Relaxed structures from a DFT study of CH2C adsorbed on Si-terminated MnP-type RhSi(011) (axes b < a < c)

They can include metastable forms and reference structures, such as a clean host or a free molecule. Learned potentials proposed many of the starting structures, and made any amorphous part.

A slab (C2H2Rh48Si48), relaxed in rev-vdW-DF2 with the first 48 atoms held:
100
Lattice="13.2151 0 0 -5.5688 11.9845 0 0 0 22.5" pbc="T T F"
Si 12.645 1.027 6
Si 5.431 1.414 6
Si 7.949 4.023 6
Si 0.735 4.41 6
Si 3.253 7.019 6
Si 9.255 7.406 6
Si -1.443 10.016 6
Si 4.559 10.403 6
Rh 10.353 0.718 6.726
Rh 1.421 2.201 6.726
Rh 5.657 3.714 6.726
Rh 9.94 5.197 6.726
Rh 0.961 6.71 6.726
Rh 5.244 8.194 6.726
Rh -3.735 9.707 6.726
Rh 0.548 11.19 6.726
Rh 3.475 0.243 6.992
Rh 7.711 1.756 6.992
Rh -1.221 3.239 6.992
Rh 3.015 4.752 6.992
Rh 7.298 6.235 6.992
Rh -1.681 7.748 6.992
Rh 2.602 9.231 6.992
Rh 6.838 10.744 6.992
Si 3.701 2.543 7.718
Si 9.702 2.93 7.718
Si -0.995 5.539 7.718
Si 5.006 5.926 7.718
Si 7.524 8.535 7.718
Si 0.31 8.922 7.718
Si 2.828 11.531 7.718
Si -4.386 11.918 7.718
Si 0.161 2.173 8.795
Si 6.162 2.559 8.795
Si 8.68 5.169 8.795
Si 1.466 5.556 8.795
Si 3.984 8.165 8.795
Si -3.23 8.552 8.795
Si -0.712 11.161 8.795
Si 5.289 11.548 8.795
Rh 6.848 0.35 9.521
Rh 11.084 1.863 9.521
Rh 2.152 3.346 9.521
Rh 6.388 4.859 9.521
Rh -2.544 6.343 9.521
Rh 1.692 7.856 9.521
Rh 5.975 9.339 9.521
Rh -3.004 10.852 9.521
Rh 8.439 2.924 9.735
Rh -0.473 4.391 9.733
Rh 3.741 5.915 9.721
Rh 8.049 7.389 9.738
Rh -0.951 8.913 9.733
Rh 3.356 10.385 9.733
Rh 7.567 11.909 9.729
Rh 4.229 1.412 9.752
Si 5.75 7.085 10.445
Si 9.124 0.709 10.481
Si 1.927 1.084 10.488
Si 4.426 3.717 10.49
Si 10.447 4.078 10.472
Si -0.272 6.702 10.477
Si 8.238 9.708 10.47
Si 1.065 10.066 10.479
Si 9.424 6.457 11.64
Si 5.614 0.451 11.662
Si 11.705 0.795 11.663
Si 0.906 3.452 11.663
Si 6.952 3.799 11.679
Si 2.313 6.773 11.657
Si 4.791 9.421 11.704
Si -2.38 9.793 11.672
Rh 3.004 4.559 12.245
Rh 7.106 6.151 12.2
Rh 3.313 0.17 12.273
Rh 7.702 1.583 12.26
Rh -1.397 3.17 12.264
Rh -1.692 7.574 12.259
Rh 2.47 9.134 12.257
Rh 6.839 10.578 12.262
Rh 0.71 1.169 12.506
Rh 5.008 2.622 12.513
Rh 9.208 4.171 12.478
Rh 0.308 5.636 12.496
Rh 4.573 7.114 12.475
Rh 8.818 8.618 12.452
Rh -0.143 10.146 12.5
Rh 4.146 11.62 12.495
Si 9.924 1.952 13.03
Si -2 5.344 13.032
Si 0.549 7.936 13.03
Si 1.852 11.323 13.029
Si 2.688 2.344 13.076
Si -4.161 10.925 13.053
Si 5.134 4.833 13.313
Si 6.554 8.392 13.287
C 5.984 6.29 13.947
C 6.291 7.38 14.916
H 7.224 7.239 15.484
H 5.464 7.659 15.585

A slab (C2H2Rh48Si48), relaxed in rev-vdW-DF2 with the first 48 atoms held:
100
Lattice="13.2151 0 0 -5.5688 11.9845 0 0 0 22.5" pbc="T T F"
Si 12.645 1.027 6
Si 5.431 1.414 6
Si 7.949 4.023 6
Si 0.735 4.41 6
Si 3.253 7.019 6
Si 9.255 7.406 6
Si -1.443 10.016 6
Si 4.559 10.403 6
Rh 10.353 0.718 6.726
Rh 1.421 2.201 6.726
Rh 5.657 3.714 6.726
Rh 9.94 5.197 6.726
Rh 0.961 6.71 6.726
Rh 5.244 8.194 6.726
Rh -3.735 9.707 6.726
Rh 0.548 11.19 6.726
Rh 3.475 0.243 6.992
Rh 7.711 1.756 6.992
Rh -1.221 3.239 6.992
Rh 3.015 4.752 6.992
Rh 7.298 6.235 6.992
Rh -1.681 7.748 6.992
Rh 2.602 9.231 6.992
Rh 6.838 10.744 6.992
Si 3.701 2.543 7.718
Si 9.702 2.93 7.718
Si -0.995 5.539 7.718
Si 5.006 5.926 7.718
Si 7.524 8.535 7.718
Si 0.31 8.922 7.718
Si 2.828 11.531 7.718
Si -4.386 11.918 7.718
Si 0.161 2.173 8.795
Si 6.162 2.559 8.795
Si 8.68 5.169 8.795
Si 1.466 5.556 8.795
Si 3.984 8.165 8.795
Si -3.23 8.552 8.795
Si -0.712 11.161 8.795
Si 5.289 11.548 8.795
Rh 6.848 0.35 9.521
Rh 11.084 1.863 9.521
Rh 2.152 3.346 9.521
Rh 6.388 4.859 9.521
Rh -2.544 6.343 9.521
Rh 1.692 7.856 9.521
Rh 5.975 9.339 9.521
Rh -3.004 10.852 9.521
Rh 4.231 1.402 9.74
Rh 8.44 2.924 9.73
Rh -0.467 4.391 9.734
Rh 3.744 5.923 9.725
Rh 8.045 7.387 9.744
Rh -0.951 8.909 9.733
Rh 3.35 10.383 9.732
Rh 7.573 11.911 9.739
Si 4.428 3.723 10.435
Si 9.119 0.711 10.477
Si 1.933 1.09 10.484
Si 10.45 4.079 10.48
Si -0.267 6.695 10.478
Si 5.768 7.062 10.479
Si 8.253 9.697 10.489
Si 1.06 10.064 10.476
Si 2.314 6.763 11.635
Si 5.599 0.433 11.66
Si 11.693 0.785 11.659
Si 0.961 3.415 11.702
Si 6.97 3.814 11.683
Si 9.441 6.456 11.669
Si 4.747 9.456 11.665
Si -2.386 9.768 11.667
Rh 3.291 0.149 12.235
Rh 7.682 1.586 12.246
Rh 3.043 4.53 12.227
Rh -1.375 3.156 12.256
Rh 7.149 6.152 12.303
Rh -1.672 7.559 12.266
Rh 2.451 9.141 12.258
Rh 6.834 10.562 12.27
Rh 4.969 2.617 12.431
Rh 0.699 1.149 12.49
Rh 9.229 4.163 12.496
Rh 0.335 5.612 12.492
Rh 4.532 7.132 12.458
Rh 8.839 8.628 12.505
Rh -0.152 10.139 12.498
Rh 4.129 11.631 12.499
Si 9.923 1.953 13.024
Si -1.975 5.326 13.035
Si 0.559 7.921 13.035
Si 1.837 11.323 13.034
Si 6.524 8.331 13.056
Si -4.144 10.927 13.075
Si 2.673 2.251 13.293
Si 5.327 5.001 13.288
C 4.067 3.882 13.949
C 3.267 3.095 14.924
H 2.49 3.676 15.443
H 3.84 2.478 15.632

A slab (C2H2Rh48Si48), relaxed in rev-vdW-DF2 with the first 48 atoms held:
100
Lattice="13.2151 0 0 -5.5688 11.9845 0 0 0 22.5" pbc="T T F"
Si 12.645 1.027 6
Si 5.431 1.414 6
Si 7.949 4.023 6
Si 0.735 4.41 6
Si 3.253 7.019 6
Si 9.255 7.406 6
Si -1.443 10.016 6
Si 4.559 10.403 6
Rh 10.353 0.718 6.726
Rh 1.421 2.201 6.726
Rh 5.657 3.714 6.726
Rh 9.94 5.197 6.726
Rh 0.961 6.71 6.726
Rh 5.244 8.194 6.726
Rh -3.735 9.707 6.726
Rh 0.548 11.19 6.726
Rh 3.475 0.243 6.992
Rh 7.711 1.756 6.992
Rh -1.221 3.239 6.992
Rh 3.015 4.752 6.992
Rh 7.298 6.235 6.992
Rh -1.681 7.748 6.992
Rh 2.602 9.231 6.992
Rh 6.838 10.744 6.992
Si 3.701 2.543 7.718
Si 9.702 2.93 7.718
Si -0.995 5.539 7.718
Si 5.006 5.926 7.718
Si 7.524 8.535 7.718
Si 0.31 8.922 7.718
Si 2.828 11.531 7.718
Si -4.386 11.918 7.718
Si 0.161 2.173 8.795
Si 6.162 2.559 8.795
Si 8.68 5.169 8.795
Si 1.466 5.556 8.795
Si 3.984 8.165 8.795
Si -3.23 8.552 8.795
Si -0.712 11.161 8.795
Si 5.289 11.548 8.795
Rh 6.848 0.35 9.521
Rh 11.084 1.863 9.521
Rh 2.152 3.346 9.521
Rh 6.388 4.859 9.521
Rh -2.544 6.343 9.521
Rh 1.692 7.856 9.521
Rh 5.975 9.339 9.521
Rh -3.004 10.852 9.521
Rh 4.222 1.394 9.734
Rh 8.441 2.924 9.738
Rh -0.481 4.385 9.735
Rh 3.745 5.913 9.732
Rh 8.043 7.382 9.735
Rh -0.95 8.91 9.743
Rh 3.353 10.385 9.733
Rh 7.569 11.899 9.725
Si 9.137 0.719 10.479
Si 1.924 1.081 10.473
Si 4.417 3.701 10.474
Si 10.442 4.083 10.503
Si -0.274 6.691 10.476
Si 5.752 7.072 10.485
Si 8.256 9.689 10.473
Si 1.059 10.073 10.476
Si 11.682 0.766 11.623
Si 6.982 3.788 11.607
Si 5.609 0.458 11.666
Si 0.893 3.44 11.652
Si 9.424 6.394 11.665
Si 2.298 6.768 11.662
Si 4.736 9.42 11.652
Si -2.387 9.759 11.665
Rh 6.83 10.549 12.246
Rh 3.304 0.154 12.254
Rh 7.68 1.563 12.284
Rh -1.41 3.108 12.258
Rh 2.992 4.558 12.254
Rh 7.121 6.147 12.276
Rh -1.707 7.531 12.262
Rh 2.429 9.136 12.254
Rh 0.698 1.147 12.488
Rh 5.003 2.637 12.499
Rh 0.299 5.614 12.494
Rh 4.524 7.147 12.5
Rh 8.832 8.606 12.482
Rh -0.157 10.152 12.493
Rh 4.143 11.603 12.456
Rh 9.186 4.103 12.552
Si 2.695 2.328 13.032
Si 5.212 4.938 13.025
Si 0.523 7.922 13.032
Si 6.53 8.321 13.043
Si -4.16 10.916 13.029
Si -2.001 5.28 13.067
Si 1.857 11.306 13.072
Si 10.147 1.787 13.357
C 8.568 2.482 13.95
C 8.196 3.57 14.705
H 7.16 3.919 14.733
H 8.844 3.946 15.504

A slab (C2H2Rh48Si48), relaxed in rev-vdW-DF2 with the first 48 atoms held:
100
Lattice="13.2151 0 0 -5.5688 11.9845 0 0 0 22.5" pbc="T T F"
Si 12.645 1.027 6
Si 5.431 1.414 6
Si 7.949 4.023 6
Si 0.735 4.41 6
Si 3.253 7.019 6
Si 9.255 7.406 6
Si -1.443 10.016 6
Si 4.559 10.403 6
Rh 10.353 0.718 6.726
Rh 1.421 2.201 6.726
Rh 5.657 3.714 6.726
Rh 9.94 5.197 6.726
Rh 0.961 6.71 6.726
Rh 5.244 8.194 6.726
Rh -3.735 9.707 6.726
Rh 0.548 11.19 6.726
Rh 3.475 0.243 6.992
Rh 7.711 1.756 6.992
Rh -1.221 3.239 6.992
Rh 3.015 4.752 6.992
Rh 7.298 6.235 6.992
Rh -1.681 7.748 6.992
Rh 2.602 9.231 6.992
Rh 6.838 10.744 6.992
Si 3.701 2.543 7.718
Si 9.702 2.93 7.718
Si -0.995 5.539 7.718
Si 5.006 5.926 7.718
Si 7.524 8.535 7.718
Si 0.31 8.922 7.718
Si 2.828 11.531 7.718
Si -4.386 11.918 7.718
Si 0.161 2.173 8.795
Si 6.162 2.559 8.795
Si 8.68 5.169 8.795
Si 1.466 5.556 8.795
Si 3.984 8.165 8.795
Si -3.23 8.552 8.795
Si -0.712 11.161 8.795
Si 5.289 11.548 8.795
Rh 6.848 0.35 9.521
Rh 11.084 1.863 9.521
Rh 2.152 3.346 9.521
Rh 6.388 4.859 9.521
Rh -2.544 6.343 9.521
Rh 1.692 7.856 9.521
Rh 5.975 9.339 9.521
Rh -3.004 10.852 9.521
Rh 4.223 1.396 9.733
Rh 8.442 2.928 9.714
Rh -0.475 4.391 9.73
Rh 3.744 5.915 9.731
Rh 8.047 7.387 9.734
Rh -0.95 8.911 9.733
Rh 7.564 11.907 9.726
Rh 3.367 10.412 9.773
Si 9.135 0.739 10.487
Si 1.926 1.082 10.48
Si 4.426 3.704 10.48
Si 10.446 4.077 10.491
Si -0.272 6.699 10.483
Si 5.755 7.067 10.48
Si 8.252 9.696 10.48
Si 1.055 10.077 10.483
Si 4.741 9.402 11.648
Si 5.615 0.453 11.666
Si 11.67 0.816 11.66
Si 0.909 3.458 11.664
Si 7.009 3.775 11.659
Si 9.442 6.443 11.672
Si 2.312 6.776 11.665
Si -2.384 9.777 11.665
Rh 7.722 1.558 12.21
Rh 6.827 10.559 12.247
Rh 3.308 0.165 12.258
Rh -1.388 3.16 12.253
Rh 3.013 4.568 12.263
Rh 7.138 6.149 12.258
Rh -1.686 7.564 12.265
Rh 2.426 9.143 12.254
Rh 0.703 1.162 12.491
Rh 5.013 2.627 12.492
Rh 9.222 4.148 12.501
Rh 0.315 5.632 12.499
Rh 4.539 7.143 12.505
Rh 8.836 8.628 12.499
Rh -0.161 10.156 12.502
Rh 4.153 11.542 12.5
Si 2.703 2.337 13.04
Si 5.244 4.929 13.043
Si 0.538 7.937 13.045
Si 6.542 8.321 13.042
Si -4.161 10.938 13.029
Si -1.99 5.32 13.062
Si 1.832 11.338 13.079
Si 9.914 1.983 13.251
C 10.215 0.549 14.317
C 10.549 0.003 15.478
H 5.089 10.908 15.619
H 10.726 0.634 16.358
